Monoclinic Nb4SnAuC2 from first principles

This crystal was built from Nb2AuC (P63/mmc; itself a constructed crystal) by replacing 50% of the Au by Sn in an ordered pattern.

How was it computed?
We optimised the atoms and lattice with plane-wave r2SCAN, keeping the symmetry. For comparison we relaxed it with the hybrid HSE06, PBEsol and the machine-learned potential PET-OMat-S.

Computing times, on virtual CPUs of a shared AMD EPYC server
Method | k-points | One run
r2SCAN | 9×9×9 | 1.9 min on 6 CPUs
PBEsol | 9×9×9 | 2.9 min on 2 CPUs
r2SCAN+D3(BJ)+SOC | 9×9×9 | 3.1 min on 12 CPUs
HSE06 | 9×9×9 | 2.2 min on 16 CPUs
PET-OMat-S | n/a | under 1 s on 1 CPU
One run is the wall time to compute the 16-atom cell from scratch, at fixed geometry with those k-points, plus any analysis of its bands, orbitals and charges, which differs between methods.

The formation energy's elemental references include diamond-cubic C. HSE06 tends to make a metal's bands too wide and its moments too large, so a GGA is often nearer to measurement. The density of states is a broadened average over interpolated bands, and can be 20% or more from the value at the Fermi level itself.

Where are the atoms?
Monoclinic, C2/m (No. 12), with a = 28.740 Å, b = 3.185 Å, c = 5.493 Å, β = 100.8°
C 2a (0, 0, 0), 2d (0, 1/2, 1/2), 4i (0.2489, 0, 0.247)
Nb 4i (0.7917, 0, 0.127), 4i (0.2919, 0, 0.619), 4i (0.0414, 0, 0.706), 4i (0.5421, 0, 0.210)
Sn 4i (0.3749, 0, 0.047)
Au 4i (0.1251, 0, 0.465)

What does the calculation predict?
Property | Method and value
Formation energy (eV/atom) | r2SCAN gives −0.558, HSE06 gives −0.601, PBEsol gives −0.559, PET-OMat-S gives −0.478
Volume per atom (Å³) | r2SCAN gives 15.44, HSE06 gives 15.23, PBEsol gives 15.09, PET-OMat-S gives 15.71
Bulk modulus (GPa) | PET-OMat-S gives 166
Density of states within 0.4 eV of E_F (states/eV per atom) | r2SCAN gives 0.38, HSE06 gives 0.29, PBEsol gives 0.39

It has no band gap in r2SCAN, and the states at the Fermi level are mainly Nb d. It has none in HSE06 either.

What is known of its stability?
At 0 K, PBEsol finds no imaginary vibration at the zone centre.